Relaxed crystal structures

Tm5Hg2Te2 (Cmce), relaxed in r2SCAN+rVV10:
{"group": "Cmce", "cell": {"a": 15.11, "b": 7.914, "c": 7.894}, "sites": [["Tm", "4a", 0, 0, 0], ["Tm", "16g", 0.1281, 0.1655, 0.3357], ["Hg", "8f", 0, 0.1338, 0.6326], ["Te", "8d", 0.2057, 0, 0]]}

CaFe4B4 (P42/n), relaxed in r2SCAN+rVV10:
{"group": "P4_2/n", "origin": 2, "cell": {"a": 6.992, "c": 3.859}, "sites": [["Ca", "2a", 0.25, 0.25, 0.25], ["Fe", "8g", 0.1185, 0.6303, 0.1316], ["B", "8g", 0.0566, 0.921, 0.137]]}

Gd2RuPt (P4/mmm), relaxed in r2SCAN+rVV10:
{"group": "P4/mmm", "cell": {"a": 3.462, "c": 6.852}, "sites": [["Gd", "2g", 0, 0, 0.2442], ["Ru", "1c", 0.5, 0.5, 0], ["Pt", "1d", 0.5, 0.5, 0.5]]}

Tb2RuPt (P4/mmm), relaxed in r2SCAN+rVV10:
{"group": "P4/mmm", "cell": {"a": 3.452, "c": 6.748}, "sites": [["Tb", "2g", 0, 0, 0.2447], ["Ru", "1c", 0.5, 0.5, 0], ["Pt", "1d", 0.5, 0.5, 0.5]]}

V3Mn2Ru (P4/mmm), relaxed in r2SCAN+rVV10:
{"group": "P4/mmm", "cell": {"a": 2.977, "c": 8.939}, "sites": [["V", "1a", 0, 0, 0], ["V", "2g", 0, 0, 0.33], ["Mn", "2h", 0.5, 0.5, 0.1643], ["Ru", "1d", 0.5, 0.5, 0.5]]}

V3Mn2Ru (P4/mmm), relaxed in OFR2:
{"group": "P4/mmm", "cell": {"a": 2.886, "c": 8.7}, "sites": [["V", "1a", 0, 0, 0], ["V", "2g", 0, 0, 0.3201], ["Mn", "2h", 0.5, 0.5, 0.1639], ["Ru", "1d", 0.5, 0.5, 0.5]]}

CrAu5 (Cmmm), relaxed in r2SCAN+rVV10:
{"group": "Cmmm", "cell": {"a": 4.128, "b": 12.278, "c": 4.012}, "sites": [["Cr", "2a", 0, 0, 0], ["Au", "2c", 0.5, 0, 0.5], ["Au", "4i", 0, 0.3366, 0], ["Au", "4j", 0, 0.1638, 0.5]]}

K4RuO4 (I4/m), relaxed in r2SCAN+rVV10:
{"group": "I4/m", "cell": {"a": 7.686, "c": 5.359}, "sites": [["K", "8h", 0.2055, 0.4114, 0], ["Ru", "2a", 0, 0, 0], ["O", "8h", 0.0757, 0.7655, 0]]}
